Relaxed structures from a DFT study of these cases:
- an O vacancy with added N near the interface of amorphous HfO2 on amorphous InGaZn4O7
- an O vacancy near the interface of amorphous HfO2 on amorphous InGaZn4O7

They can include metastable forms and reference structures, such as a clean host or a free molecule. Learned potentials proposed many of the starting structures, and made any amorphous part.

A periodic cell (Ga11Hf40In11NO156Zn44, charge +4, net moment 1 μB), relaxed in r2SCAN:
263
Lattice="11 0 0 0 11 0 0 0 26.5684" pbc="T T T"
O 4.411 8.569 0.098
O 10.933 7.112 0.605
O 2.931 6.426 0.658
In 1.45 2.551 0.823
O 9.699 9.49 0.928
O 6.733 8.971 0.973
Zn 0.098 10.81 1.068
Zn 7.323 7.128 1.157
O 1.886 9.981 1.153
O 6.159 5.572 1.343
Zn 2.856 8.355 1.407
Zn 5.921 1.775 1.46
O 1.21 4.483 1.463
O 5.167 10.988 1.512
In 7.968 10.494 1.637
Zn 3.297 0.061 2.048
O 10.819 1.581 2.006
Zn 4.395 5.992 1.986
Zn 10.133 7.907 2.223
O 7.758 1.44 2.322
O 2.594 1.845 2.429
O 5.336 3.26 2.518
Zn 5.489 9.149 2.55
O 8.853 4.128 2.67
Zn 6.885 4.358 2.712
Ga 9.262 2.368 2.765
O 8.383 7.259 2.825
O 4.181 7.798 2.849
Zn 1.426 5.167 3.21
O 3.411 5.401 3.604
O 7.003 9.955 3.614
Zn 0.945 1.835 3.681
In 3.689 3.195 3.717
O 0.065 6.48 3.679
O 10.221 9.16 3.929
O 3.94 10.562 3.928
In 9.006 5.693 4.133
Zn 5.726 0.235 4.376
O 1.68 3.501 4.428
O 9.908 1.871 4.499
O 2.134 8.347 4.517
Zn 8.161 8.667 4.463
O 7.044 4.876 4.621
Ga 3.562 7.044 4.571
Zn 10.092 10.939 4.687
Ga 0.362 7.934 4.783
O 1.235 0.294 5.035
O 4.998 2.058 5.005
Ga 2.693 10.025 5.101
Zn 6.341 3.351 5.468
O 8.221 7.186 5.7
O 4.982 7.362 5.708
Zn 0.978 4.663 5.887
O 9.987 4.941 5.885
Zn 9.502 3.042 6.083
Zn 6.484 6.147 6.083
O 8.853 10.414 6.091
O 2.304 6.086 6.21
O 5.941 10.838 6.394
Ga 1.16 1.337 6.585
O 0.058 7.929 6.593
O 7.708 2.417 6.741
Zn 5.322 8.965 6.727
Zn 4.65 1.335 6.762
O 3.217 9.469 6.826
Ga 7.631 0.5 6.913
O 0.389 2.948 6.903
O 5.34 4.489 6.874
Zn 3.683 5.296 7.306
In 9.412 6.547 7.338
Zn 10.117 9.551 7.311
O 2.829 1.127 7.354
Zn 1.955 7.677 7.492
O 0.193 0.193 7.69
O 7.58 5.531 8.049
In 6.568 3.659 8.418
O 6.311 8.319 8.364
Ga 2.595 10.453 8.371
O 5.18 2.039 8.539
O 7.672 0.265 8.728
Zn 0.568 3.853 8.668
O 10.672 5.569 8.737
O 3.505 6.898 8.716
O 9.354 8.386 8.73
O 2.552 4.085 8.785
O 1.53 9.027 8.925
Zn 3.29 2.331 9.184
Ga 0.195 0.915 9.391
Zn 4.588 8.361 9.411
O 4.158 10.256 9.523
Zn 5.742 0.517 9.568
In 6.663 6.475 9.673
O 2.01 0.813 9.785
O 10.587 2.57 9.778
In 7.677 9.341 9.789
O 5.285 4.89 10.128
In 3.204 5.515 10.218
In 10.883 8.903 10.226
Zn 8.276 1.354 10.373
O 7.338 3.106 10.416
O 10.092 10.852 10.354
Ga 10.253 5.893 10.463
O 8.397 6.113 10.904
O 5.982 8.118 10.902
O 0.484 7.112 11.096
O 6.89 10.992 11.065
O 4.071 1.951 11.179
Zn 5.577 3.279 11.383
In 3.225 10.917 11.357
O 8.919 8.852 11.498
Zn 8.415 4.245 11.611
Zn 10.745 2.606 11.74
O 10.434 4.538 11.72
O 2.349 4.626 11.928
O 3.718 7.044 11.993
O 1.555 9.828 11.983
Zn 1.98 7.955 12.129
Zn 9.413 10.608 12.213
O 9.074 1.578 12.26
Zn 2.662 2.742 12.251
Zn 8.313 7.362 12.545
Ga 5.139 8.141 12.628
O 4.587 10.035 12.767
O 1.043 1.823 12.906
Zn 6.427 10.854 12.899
Zn 3.85 5.363 12.969
Zn 0.479 5.501 13.102
O 5.236 4.065 13.22
O 6.532 7.094 13.419
O 8.232 4.107 13.553
O 6.521 1.672 13.728
Zn 0.968 10.915 13.677
Ga 8.292 2.277 13.816
O 1.388 7.173 13.798
O 9.584 6.594 13.877
O 10.179 9.996 13.888
Zn 6.619 5.167 13.977
O 3.199 2.369 14.174
Zn 10.653 8.136 14.298
O 7.069 9.645 14.291
O 0.026 4.21 14.633
O 4.476 8.168 14.633
O 2.768 4.995 14.665
Zn 4.299 10.243 14.824
Hf 5.02 2.43 14.859
O 2.287 9.973 14.918
Hf 1.341 2.694 14.991
O 9.237 1.503 15.16
Hf 9.368 5.182 15.379
Hf 2.496 8.016 15.365
Hf 8.687 10.4 15.359
Hf 6.536 7.845 15.52
O 0.824 0.955 15.608
N 2.819 5.77 15.628
O 7.346 5.928 15.645
O 4.821 0.734 15.974
O 0.587 8.183 16.096
O 8.453 8.384 16.077
O 8.178 3.754 16.226
O 5.121 3.887 16.167
O 7.49 0.52 16.554
O 10.112 10.127 16.712
O 2.059 3.318 16.753
O 5.807 9.149 16.915
Hf 1.202 10.402 16.918
O 5.36 6.559 17.001
O 9.901 6.09 17.09
Hf 8.779 2.071 17.242
O 2.879 8.79 17.204
Hf 10.032 8.107 17.446
Hf 3.521 4.633 17.477
Hf 6.72 4.764 17.465
Hf 5.879 0.117 17.731
O 10.317 3.555 17.87
O 1.964 0.774 18.056
Hf 4.505 7.954 18.184
O 10.214 1.104 18.363
O 7.336 2.91 18.385
Hf 0.94 2.389 18.547
O 3.057 6.294 18.493
O 0.317 9.405 18.643
O 5.068 4.305 18.687
O 7.801 5.883 18.775
O 8.743 8.67 18.938
O 7.565 0.348 19.019
O 4.817 9.862 18.987
O 5.075 1.482 19.198
O 2.532 3.783 19.159
Hf 9.737 5.113 19.177
O 0.32 6.824 19.396
Hf 9.413 10.623 19.608
O 5.658 7.405 19.829
Hf 4.265 3.155 20.224
Hf 1.873 5.64 20.193
O 0.249 4.361 20.348
Hf 7.718 7.601 20.305
Hf 7.343 2.022 20.397
O 8.823 3.635 20.377
Hf 1.083 8.733 20.377
O 0.794 1.855 20.49
O 2.449 10.261 20.589
Hf 4.404 10.928 20.596
O 9.098 1.153 20.905
O 2.711 7.535 20.85
O 9.079 6.34 21.009
O 5.988 3.423 21.15
O 10.936 10.309 21.07
O 3.442 1.608 21.324
O 3.532 4.884 21.313
O 8.416 9.503 21.309
O 6.24 0.493 21.402
Hf 10.255 2.786 21.525
Hf 4.733 7.343 21.694
Hf 1.644 0.642 21.916
O 4.771 9.411 21.906
O 0.026 7.993 22.094
O 6.773 7.948 22.158
O 1.294 5.832 22.346
O 5.811 5.865 22.625
O 7.767 2.484 22.743
Hf 6.679 9.992 22.66
O 1.567 3.07 22.849
Hf 10.053 6.119 22.78
Hf 9.986 9.828 22.868
O 10.851 1.079 22.962
Hf 6.476 4.028 23.058
O 10.242 4.078 23.076
O 1.634 9.707 23.105
Hf 2.779 4.513 23.189
O 3.668 7.297 23.417
Hf 1.655 7.666 23.429
O 4.55 3.439 23.614
O 8.331 10.75 23.63
O 8.198 5.38 23.676
O 9.002 7.984 23.683
O 2.374 0.931 23.883
Hf 7.082 7.077 24.139
O 5.743 0.6 24.228
Hf 0.536 2.351 24.526
O 6.166 8.909 24.497
Hf 7.744 1.401 24.635
O 0.047 6.734 24.59
Hf 4.063 1.798 24.807
O 2.449 5.65 24.83
O 10.745 9.69 24.818
Zn 9.146 4.037 24.856
O 9.528 2.114 25.087
O 7.094 3.437 25.078
O 5.62 6.05 25.249
Hf 1.858 10.351 25.162
O 2.147 8.327 25.3
O 2.437 2.923 25.531
Hf 3.914 7.079 25.499
O 0.023 4.075 25.667
Hf 9.872 8.103 25.718
O 3.712 0.014 25.807
O 8.149 7.122 25.949
O 0.803 0.905 26.071
Hf 5.593 10.138 26.083
O 7.305 0.345 26.332
Zn 5.938 4.425 26.345
O 5.172 2.616 26.383
Hf 1.072 5.657 26.388

A periodic cell (Ga11Hf40In11NO156Zn44, charge +4, net moment 1 μB), relaxed in r2SCAN:
263
Lattice="11 0 0 0 11 0 0 0 26.5684" pbc="T T T"
O 4.41 8.568 0.103
O 10.933 7.112 0.606
O 2.929 6.429 0.662
In 1.448 2.551 0.82
O 9.699 9.489 0.928
O 6.733 8.97 0.974
Zn 0.097 10.811 1.065
Zn 7.323 7.127 1.158
O 1.885 9.98 1.152
O 6.158 5.572 1.344
Zn 2.856 8.356 1.411
Zn 5.922 1.774 1.46
O 1.214 4.483 1.464
O 5.166 10.988 1.512
In 7.968 10.494 1.638
Zn 3.296 0.062 2.046
O 10.818 1.581 2.004
Zn 4.395 5.994 1.988
Zn 10.132 7.908 2.223
O 7.757 1.44 2.322
O 2.593 1.845 2.428
O 5.333 3.261 2.513
Zn 5.488 9.149 2.552
O 8.852 4.129 2.669
Zn 6.884 4.357 2.712
Ga 9.261 2.369 2.764
O 8.383 7.26 2.825
O 4.18 7.798 2.852
Zn 1.427 5.167 3.211
O 3.412 5.401 3.605
O 7.002 9.956 3.614
Zn 0.944 1.836 3.678
In 3.689 3.195 3.714
O 0.065 6.481 3.679
O 10.22 9.161 3.929
O 3.939 10.564 3.926
In 9.005 5.694 4.132
Zn 5.725 0.237 4.375
O 1.68 3.501 4.429
O 9.908 1.872 4.498
O 2.133 8.349 4.515
Zn 8.161 8.67 4.463
O 7.043 4.878 4.621
Ga 3.56 7.044 4.573
Zn 10.092 10.941 4.686
Ga 0.361 7.935 4.782
O 1.234 0.296 5.033
O 4.999 2.06 5.003
Ga 2.692 10.026 5.099
Zn 6.34 3.353 5.468
O 8.219 7.187 5.7
O 4.98 7.362 5.71
Zn 0.977 4.664 5.885
O 9.986 4.942 5.884
Zn 9.501 3.044 6.082
Zn 6.483 6.148 6.082
O 8.852 10.415 6.09
O 2.304 6.088 6.207
O 5.94 10.839 6.393
Ga 1.159 1.34 6.582
O 0.058 7.931 6.592
O 7.707 2.419 6.74
Zn 5.32 8.967 6.726
Zn 4.649 1.337 6.76
O 3.216 9.47 6.825
Ga 7.63 0.502 6.911
O 0.388 2.95 6.902
O 5.339 4.491 6.874
Zn 3.683 5.3 7.303
In 9.411 6.549 7.337
Zn 10.117 9.553 7.309
O 2.829 1.13 7.351
Zn 1.954 7.681 7.49
O 0.192 0.195 7.687
O 7.58 5.532 8.05
In 6.566 3.661 8.418
O 6.31 8.322 8.362
Ga 2.594 10.456 8.368
O 5.178 2.041 8.538
O 7.672 0.268 8.727
Zn 0.566 3.855 8.667
O 10.672 5.573 8.735
O 3.503 6.901 8.715
O 9.353 8.388 8.729
O 2.55 4.088 8.784
O 1.529 9.03 8.924
Zn 3.289 2.335 9.182
Ga 0.194 0.918 9.388
Zn 4.587 8.364 9.41
O 4.157 10.259 9.52
Zn 5.741 0.52 9.567
In 6.66 6.479 9.671
O 2.009 0.818 9.782
O 10.584 2.572 9.775
In 7.676 9.345 9.787
O 5.282 4.896 10.129
In 3.201 5.517 10.216
In 10.882 8.905 10.224
Zn 8.274 1.358 10.371
O 7.332 3.11 10.419
O 10.092 10.855 10.351
Ga 10.25 5.897 10.461
O 8.395 6.117 10.902
O 5.984 8.124 10.899
O 0.481 7.113 11.097
O 6.889 10.995 11.063
O 4.068 1.959 11.178
Zn 5.57 3.288 11.388
In 3.224 10.923 11.354
O 8.919 8.856 11.496
Zn 8.412 4.249 11.609
Zn 10.744 2.608 11.738
O 10.429 4.539 11.716
O 2.34 4.63 11.928
O 3.718 7.055 11.983
O 1.554 9.832 11.978
Zn 1.979 7.962 12.124
Zn 9.417 10.611 12.211
O 9.073 1.579 12.256
Zn 2.66 2.745 12.253
Zn 8.313 7.366 12.542
Ga 5.142 8.148 12.624
O 4.589 10.044 12.76
O 1.039 1.829 12.909
Zn 6.429 10.859 12.897
Zn 3.832 5.381 12.969
Zn 0.489 5.501 13.088
O 5.219 4.079 13.226
O 6.533 7.096 13.415
O 8.23 4.111 13.551
O 6.517 1.68 13.721
Zn 0.969 10.924 13.675
Ga 8.289 2.279 13.81
O 1.401 7.167 13.795
O 9.586 6.599 13.873
O 10.186 9.995 13.884
Zn 6.615 5.171 13.976
O 3.2 2.356 14.174
Zn 10.662 8.135 14.295
O 7.075 9.648 14.288
O 0.048 4.228 14.634
O 4.485 8.185 14.624
O 2.818 5.015 14.7
Zn 4.293 10.258 14.81
Hf 5.019 2.431 14.86
O 2.286 9.992 14.913
Hf 1.351 2.7 14.997
O 9.234 1.503 15.152
Hf 9.371 5.188 15.373
Hf 2.504 8.025 15.354
Hf 8.694 10.397 15.356
Hf 6.54 7.849 15.517
O 0.821 0.97 15.621
O 7.344 5.931 15.646
N 2.893 5.795 15.655
O 4.83 0.732 15.972
O 0.597 8.163 16.091
O 8.459 8.383 16.073
O 8.184 3.758 16.222
O 5.12 3.876 16.179
O 7.504 0.509 16.562
O 10.129 10.117 16.698
O 2.053 3.325 16.763
O 5.82 9.138 16.925
Hf 1.212 10.404 16.919
O 5.338 6.549 16.988
O 9.902 6.086 17.088
Hf 8.787 2.073 17.23
O 2.884 8.792 17.196
Hf 10.041 8.103 17.444
Hf 3.515 4.63 17.493
Hf 6.717 4.755 17.465
Hf 5.884 0.11 17.733
O 10.316 3.552 17.875
O 1.966 0.776 18.062
Hf 4.502 7.95 18.183
O 10.208 1.096 18.36
O 7.335 2.894 18.373
O 3.055 6.294 18.514
Hf 0.935 2.386 18.552
O 0.326 9.401 18.637
O 5.073 4.304 18.698
O 7.797 5.877 18.772
O 8.751 8.661 18.937
O 7.552 0.324 19.029
O 4.804 9.862 18.982
O 5.082 1.481 19.204
O 2.524 3.779 19.175
Hf 9.731 5.111 19.181
O 0.316 6.82 19.397
Hf 9.407 10.617 19.609
O 5.657 7.405 19.827
Hf 4.266 3.154 20.23
Hf 1.866 5.635 20.207
Hf 7.717 7.601 20.307
Hf 7.333 2.012 20.388
O 8.811 3.629 20.371
O 0.236 4.363 20.36
Hf 1.079 8.73 20.378
O 0.779 1.855 20.494
O 2.443 10.26 20.59
Hf 4.399 10.923 20.596
O 9.087 1.145 20.901
O 2.699 7.533 20.871
O 9.072 6.334 21.013
O 10.93 10.304 21.069
O 5.989 3.413 21.157
O 3.437 1.604 21.321
O 3.537 4.89 21.318
O 8.412 9.495 21.308
O 6.233 0.491 21.409
Hf 10.235 2.78 21.529
Hf 4.733 7.332 21.694
Hf 1.638 0.641 21.914
O 4.767 9.403 21.903
O 0.022 7.985 22.092
O 6.769 7.943 22.16
O 1.293 5.825 22.353
O 5.816 5.857 22.627
O 7.785 2.485 22.745
Hf 6.672 9.989 22.663
Hf 10.055 6.111 22.782
O 1.579 3.068 22.855
Hf 9.984 9.818 22.869
O 10.847 1.08 22.963
Hf 6.484 4.021 23.06
O 10.247 4.07 23.083
O 1.622 9.705 23.102
Hf 2.788 4.511 23.196
O 3.671 7.288 23.419
Hf 1.658 7.664 23.422
O 4.555 3.433 23.614
O 8.329 10.743 23.628
O 8.202 5.374 23.684
O 9.002 7.979 23.684
O 2.374 0.924 23.879
Hf 7.082 7.072 24.138
O 5.746 0.594 24.227
Hf 0.537 2.352 24.524
O 6.162 8.902 24.5
Hf 7.751 1.395 24.636
O 0.049 6.732 24.59
Hf 4.062 1.792 24.802
O 2.454 5.645 24.838
O 10.742 9.688 24.821
Zn 9.149 4.034 24.865
O 9.53 2.11 25.094
O 7.09 3.428 25.081
Hf 1.855 10.349 25.16
O 5.619 6.048 25.251
O 2.15 8.326 25.294
O 2.441 2.917 25.53
Hf 3.915 7.08 25.501
O 0.028 4.071 25.672
Hf 9.872 8.099 25.718
O 3.712 0.01 25.805
O 8.148 7.119 25.95
O 0.804 0.903 26.069
Hf 5.593 10.136 26.084
O 7.305 0.343 26.332
Zn 5.936 4.425 26.346
O 5.172 2.613 26.381
Hf 1.074 5.658 26.39

A periodic cell (Ga11Hf40In11NO156Zn44, charge +2, net moment 1 μB), relaxed in r2SCAN:
263
Lattice="11 0 0 0 11 0 0 0 26.5684" pbc="T T T"
O 4.407 8.577 0.112
O 10.93 7.122 0.605
O 2.922 6.439 0.652
In 1.498 2.579 0.764
O 9.702 9.516 0.928
O 6.751 8.975 0.953
Zn 7.31 7.118 1.143
Zn 0.109 10.838 1.059
O 1.867 9.983 1.248
O 6.154 5.551 1.328
Zn 5.882 1.792 1.417
O 1.245 4.492 1.439
Zn 2.844 8.361 1.401
O 5.165 10.976 1.524
In 7.96 10.523 1.614
O 10.844 1.613 1.99
Zn 4.402 6.007 1.966
Zn 3.299 0.071 2.053
Zn 10.131 7.938 2.211
O 7.775 1.457 2.319
O 2.612 1.874 2.398
Zn 5.498 9.159 2.526
O 5.402 3.232 2.595
Ga 9.282 2.378 2.749
O 8.886 4.143 2.667
Zn 6.917 4.367 2.696
O 8.39 7.264 2.816
O 4.195 7.806 2.846
Zn 1.447 5.174 3.186
O 3.425 5.415 3.597
O 7.011 9.964 3.607
Zn 0.967 1.848 3.651
In 3.712 3.204 3.706
O 0.086 6.487 3.675
O 10.231 9.168 3.931
O 3.948 10.59 3.94
In 9.025 5.706 4.128
Zn 5.741 0.254 4.363
O 1.699 3.51 4.416
Zn 8.165 8.672 4.446
O 9.928 1.884 4.492
O 2.152 8.356 4.526
O 7.077 4.886 4.626
Ga 3.587 7.057 4.562
Zn 10.1 10.953 4.682
Ga 0.377 7.943 4.775
O 1.246 0.308 5.03
O 4.999 2.061 5.028
Ga 2.706 10.037 5.103
Zn 6.345 3.359 5.445
O 8.24 7.203 5.699
O 5.006 7.374 5.702
Zn 0.997 4.676 5.872
O 10.007 4.956 5.882
Zn 9.518 3.057 6.075
Zn 6.505 6.152 6.08
O 8.872 10.433 6.098
O 2.325 6.093 6.213
O 5.967 10.84 6.39
Ga 1.17 1.353 6.577
O 0.073 7.938 6.586
O 7.726 2.43 6.738
Zn 5.347 8.975 6.723
Zn 4.666 1.324 6.769
O 3.244 9.478 6.824
Ga 7.647 0.515 6.922
O 0.413 2.97 6.896
O 5.361 4.507 6.866
Zn 3.693 5.286 7.317
In 9.432 6.561 7.34
Zn 10.143 9.565 7.314
O 2.837 1.131 7.351
Zn 1.974 7.68 7.491
O 0.183 0.231 7.685
O 7.604 5.545 8.047
In 6.58 3.673 8.418
O 6.335 8.333 8.368
Ga 2.615 10.463 8.367
O 5.2 2.045 8.528
O 7.678 0.284 8.739
Zn 0.617 3.877 8.663
O 10.682 5.572 8.741
O 3.518 6.906 8.728
O 9.373 8.405 8.73
O 2.6 4.1 8.762
O 1.523 9.052 8.888
Zn 3.311 2.34 9.185
Ga 0.209 0.939 9.393
Zn 4.608 8.367 9.41
O 4.17 10.259 9.517
Zn 5.736 0.551 9.612
In 6.698 6.49 9.678
O 2.026 0.819 9.783
O 10.635 2.605 9.779
In 7.692 9.36 9.791
O 5.333 4.888 10.094
In 3.265 5.517 10.241
In 10.909 8.929 10.238
O 10.098 10.877 10.35
Zn 8.274 1.358 10.396
O 7.352 3.114 10.422
Ga 10.286 5.898 10.476
O 8.424 6.125 10.908
O 5.969 8.105 10.907
O 4.127 1.92 11.142
O 0.51 7.129 11.065
O 6.895 10.988 11.08
Zn 5.588 3.311 11.406
In 3.23 10.899 11.359
O 8.93 8.865 11.495
Zn 8.425 4.259 11.623
Zn 10.767 2.628 11.745
O 10.443 4.557 11.749
O 2.362 4.544 11.843
O 1.547 9.807 11.94
O 3.717 6.983 12.028
Zn 1.995 7.943 12.135
Zn 2.701 2.687 12.223
Zn 9.438 10.621 12.22
O 9.092 1.592 12.263
Zn 8.335 7.378 12.561
Ga 5.13 8.102 12.648
O 4.586 10.015 12.757
O 1.059 1.81 12.879
Zn 6.421 10.834 12.92
Zn 3.674 5.316 13.104
O 5.19 4.067 13.222
Zn 0.462 5.481 13.184
O 6.556 7.091 13.416
O 8.199 4.107 13.551
O 6.536 1.663 13.726
Zn 0.994 10.92 13.702
Ga 8.305 2.278 13.827
O 1.387 7.154 13.781
O 9.597 6.597 13.893
O 10.198 9.987 13.878
Zn 6.572 5.169 13.971
O 3.237 2.229 14.124
Zn 10.692 8.138 14.321
O 7.113 9.631 14.284
O 10.955 4.144 14.646
O 4.503 8.17 14.629
O 2.617 4.822 14.669
Zn 4.22 10.228 14.825
Hf 5.027 2.411 14.85
O 2.258 9.894 14.891
Hf 1.405 2.734 14.967
O 9.233 1.481 15.167
Hf 9.337 5.178 15.391
Hf 2.534 7.85 15.403
Hf 8.711 10.382 15.368
Hf 6.547 7.846 15.533
O 0.894 0.974 15.594
O 7.327 5.915 15.64
N 2.832 5.718 15.653
O 4.838 0.705 15.966
O 0.622 8.078 16.114
O 8.465 8.369 16.099
O 8.157 3.738 16.224
O 5.104 3.858 16.174
O 7.517 0.483 16.583
O 10.191 10.067 16.648
O 2.031 3.252 16.791
O 5.835 9.141 16.939
Hf 1.258 10.354 16.865
O 5.367 6.576 16.997
O 9.882 6.06 17.106
O 2.912 8.78 17.182
Hf 8.765 2.071 17.255
Hf 3.457 4.628 17.438
Hf 6.686 4.756 17.479
Hf 10.071 8.081 17.464
Hf 5.878 0.107 17.737
O 10.294 3.528 17.923
O 1.979 0.716 18.048
Hf 4.511 7.943 18.195
O 10.202 1.053 18.316
O 7.329 2.913 18.402
Hf 0.942 2.328 18.508
O 3.06 6.296 18.524
O 0.353 9.382 18.626
O 5.043 4.326 18.677
O 7.779 5.881 18.78
O 8.761 8.674 18.941
O 7.545 0.348 19.045
O 4.799 9.863 18.988
O 5.06 1.484 19.19
O 2.478 3.787 19.168
Hf 9.71 5.109 19.196
O 0.308 6.819 19.383
Hf 9.4 10.631 19.612
O 5.654 7.416 19.847
Hf 4.25 3.177 20.206
Hf 1.859 5.623 20.217
Hf 7.711 7.622 20.311
Hf 7.328 2.031 20.432
O 8.802 3.655 20.41
O 0.206 4.404 20.417
Hf 1.073 8.732 20.383
O 0.764 1.843 20.454
O 2.439 10.258 20.604
Hf 4.39 10.943 20.591
O 9.105 1.172 20.889
O 2.683 7.517 20.906
O 9.067 6.362 21.004
O 5.965 3.444 21.145
O 10.915 10.295 21.059
O 3.418 1.62 21.299
O 8.394 9.514 21.31
O 6.218 0.502 21.41
O 3.477 4.828 21.357
Hf 10.263 2.801 21.528
Hf 4.722 7.357 21.714
Hf 1.627 0.66 21.911
O 4.769 9.424 21.898
O 0.016 7.976 22.096
O 6.767 7.951 22.174
O 1.283 5.802 22.383
O 5.76 5.873 22.644
O 7.72 2.466 22.711
Hf 6.664 10.004 22.671
O 1.461 3.012 22.757
Hf 10.033 6.105 22.778
Hf 9.973 9.841 22.875
O 10.817 1.045 22.954
Hf 6.471 4.041 23.071
O 10.204 4.051 23.128
O 1.59 9.701 23.094
Hf 2.712 4.412 23.231
O 3.687 7.41 23.447
Hf 1.657 7.642 23.422
O 4.537 3.43 23.609
O 8.184 5.434 23.605
O 8.313 10.77 23.627
O 8.995 8.018 23.699
O 2.366 0.93 23.861
Hf 7.072 7.08 24.147
O 5.721 0.604 24.239
Hf 0.458 2.356 24.504
O 6.162 8.923 24.508
Hf 7.728 1.447 24.625
O 0.025 6.74 24.591
O 2.435 5.7 24.792
O 10.722 9.728 24.836
Hf 4.073 1.814 24.851
Zn 9.101 4.066 24.917
O 7.12 3.482 25.045
O 9.518 2.069 25.113
Hf 1.838 10.361 25.111
O 5.609 6.06 25.266
O 2.115 8.341 25.306
O 2.356 3.025 25.361
Hf 3.915 7.101 25.495
O 10.971 4.099 25.694
Hf 9.866 8.118 25.711
O 3.681 10.995 25.806
O 8.159 7.108 25.949
O 0.841 0.935 26.075
Hf 5.576 10.157 26.078
O 7.262 0.394 26.338
Zn 5.87 4.355 26.323
O 4.96 2.614 26.435
Hf 1.059 5.675 26.362
